Relaxed surfaces of HfTiN2 (P4/mmm)

Miller indices refer to the conventional cell with roughly a = 3.1 Å, c = 4.4 Å. A slab's termination, or an adsorbate's site, needn't be the most stable one. Unless it was free, the lattice is the bulk crystal's, which may come from another functional.

A (110) slab (4 Hf, 8 N and 4 Ti atoms), relaxed in RPBE:
16
Lattice="4.4416 0 0 0 4.4528 0 0 0 21.6791" pbc="T T F"
N 0 2.226 7.441
N 2.221 0 7.503
Hf 0 0 7.568
Ti 2.221 2.226 7.718
N 0 0 9.661
N 2.221 2.226 9.723
Ti 2.221 0 9.827
Hf 0 2.226 9.756
Hf 0 0 11.923
Ti 2.221 2.226 11.852
N 2.221 0 11.956
N 0 2.226 12.018
Ti 2.221 0 13.962
Hf 0 2.226 14.111
N 0 0 14.238
N 2.221 2.226 14.176

A (110) slab with H added as an adsorbate (1 H, 8 Hf, 16 N and 8 Ti atoms), relaxed in RPBE with the first 16 atoms held:
33
Lattice="4.4416 4.4528 0 -4.4416 4.4528 0 0 0 21.6791" pbc="T T F"
N 0 2.226 6.191
N 0 6.679 6.191
Hf 0 0 6.318
N -2.221 4.453 6.253
Hf 0 4.453 6.318
N 2.221 4.453 6.253
Ti -2.221 2.226 6.468
Ti 2.221 2.226 6.468
N 0 0 8.411
N 0 4.453 8.411
N -2.221 2.226 8.473
Hf 0 2.226 8.506
N 2.221 2.226 8.473
Hf 0 6.679 8.506
Ti -2.221 4.453 8.577
Ti 2.221 4.453 8.577
Ti -2.162 2.226 10.625
Ti 2.161 2.226 10.626
Hf -0.001 0.037 10.675
Hf -0.001 4.416 10.675
N -2.222 4.453 10.719
N 2.22 4.453 10.719
N -0.001 2.226 10.778
N 0 6.679 10.784
Ti -2.221 4.455 12.713
Ti 2.22 4.451 12.713
N -2.221 2.226 12.88
N 2.219 2.226 12.878
N 0 4.458 12.941
Hf -0.001 6.679 12.857
N 0 8.9 12.941
Hf -0.002 2.226 13.179
H -0.003 2.226 15.076

A (110) slab with H added as an adsorbate (1 H, 8 Hf, 16 N and 8 Ti atoms), relaxed in RPBE with the first 16 atoms held:
33
Lattice="4.4416 4.4528 0 -4.4416 4.4528 0 0 0 21.6791" pbc="T T F"
N 0 2.226 6.191
N 0 6.679 6.191
Hf 0 0 6.318
N -2.221 4.453 6.253
Hf 0 4.453 6.318
N 2.221 4.453 6.253
Ti -2.221 2.226 6.468
Ti 2.221 2.226 6.468
N 0 0 8.411
N 0 4.453 8.411
N -2.221 2.226 8.473
Hf 0 2.226 8.506
N 2.221 2.226 8.473
Hf 0 6.679 8.506
Ti -2.221 4.453 8.577
Ti 2.221 4.453 8.577
Ti -2.221 2.276 10.612
Ti -2.221 6.629 10.612
Hf -4.418 4.453 10.678
N -2.221 4.453 10.705
Hf -0.024 4.453 10.678
N 2.221 4.453 10.718
N 0 2.226 10.791
N 0 6.679 10.791
Ti 2.221 4.453 12.694
Hf 0 2.226 12.89
N 2.221 2.248 12.874
Ti -2.221 4.453 12.92
Hf 0 6.679 12.89
N 2.221 6.657 12.874
N 0.033 4.453 12.953
N 4.409 4.453 12.953
H -2.221 4.453 14.705
